Crystal record: Ti3WPd2 (Cmmm)

Ti3WPd2 was derived from Ti3WIr2 (Cmmm; itself a constructed crystal) by replacing Ir by Pd.

How was it computed?
We optimised the atoms and lattice with plane-wave r2SCAN in our DFT code, keeping the symmetry. For comparison we relaxed it with the hybrid HSE06 (our DFT code), PBEsol (our DFT code) and the machine-learned potential MACE-MPA-0.

Computing times, on virtual CPUs of a shared AMD EPYC server
Method | k-points | One run
r2SCAN (our DFT code) | 9×9×13 | 75 s on 1 CPU
PBEsol (our DFT code) | 9×9×13 | 48 s on 1 CPU
TASK (VASP) | 9×9×13 | not given
r2SCAN+rVV10 (our DFT code) | 9×9×13 | 49 s on 1 CPU
HSE06 (our DFT code) | 7×7×11 | 57 s on 6 CPUs
MACE-MPA-0 | n/a | under 1 s on 1 CPU
One run is the wall time to compute the 6-atom cell from scratch, at fixed geometry with those k-points, plus any analysis of its bands, orbitals and charges, which differs between methods.

HSE06 tends to make a metal's bands too wide and its moments too large, so a GGA is often nearer to measurement. The density of states is a broadened average over interpolated bands, and can be 20% or more from the value at the Fermi level itself.

Where are the atoms?
The crystal is orthorhombic (Cmmm). Its primitive cell in POSCAR format:
Ti3WPd2
1.0
2.2116 -6.5696 0
2.2116 6.5696 0
0 0 3.2213
Ti W Pd
3 1 2
Direct
0 0 0
0.6606 0.3394 0
0.3394 0.6606 0
0.5 0.5 0.5
0.8296 0.1704 0.5
0.1704 0.8296 0.5

What does the calculation predict?
Property | r2SCAN | HSE06 | PBEsol | MACE-MPA-0
Formation energy (eV/atom) | −0.389 | −0.414 | −0.405 | −0.399
Volume per atom (Å³) | 15.60 | 15.58 | 15.26 | 15.81
Bulk modulus (GPa) | n/a | n/a | 183 | 155
Density of states at E_F (states/eV per atom) | 0.93 | 0.71 | 0.96 | n/a
Shear modulus (GPa) | n/a | n/a | 57 | 47
Debye temperature from elasticity (K) | n/a | n/a | 326 | 299
Highest phonon at Γ (cm⁻¹) | 261 | 268 | 262 | 248

It has no band gap in r2SCAN, and the states at the Fermi level are mainly Ti d. It has none in HSE06 either.

What is known of its stability?
At 0 K, r2SCAN finds no imaginary vibration at the zone centre.